Relaxed point defects in MgZrSc2As4 (R3m)

Each is one defect in a periodic cell, named by the atoms that it adds and removes. Nearby atoms may have rearranged, and its site needn't be the most stable one. Unless it was free, the lattice is the bulk crystal's, which may come from another functional.

One interstitial H atom (As12HMg3Sc6Zr3), relaxed in r2SCAN with the lattice free:
25
Lattice="-11.5567 -2.328 12.8603 -17.3321 1.0308 12.8395 -23.1126 -2.3367 12.8595" pbc="T T T"
Sc -9.644 -1.157 6.475
As -17.308 -1.164 11.228
As -13.422 -1.192 11.263
H -15 -1.059 11.357
Mg -19.247 -2.266 12.781
Mg -17.291 0.977 12.858
As -19.268 -0.134 14.539
Zr -25.055 -1.26 16.119
Zr -21.196 -1.26 16.105
As -26.98 -2.377 17.727
As -23.121 -2.373 17.728
As -19.27 -2.37 17.73
Sc -28.898 -3.494 19.338
Sc -25.053 -3.494 19.335
As -32.735 -1.244 20.888
As -28.919 -1.236 20.875
As -25.045 -1.248 20.871
Sc -27.013 -2.306 22.447
Sc -30.819 -2.422 22.522
Sc -34.652 -2.325 22.484
As -32.784 -3.5 24.085
Mg -32.832 -1.429 25.772
As -38.51 -2.477 27.377
As -34.706 -2.476 27.407
Zr -40.453 -3.587 28.964
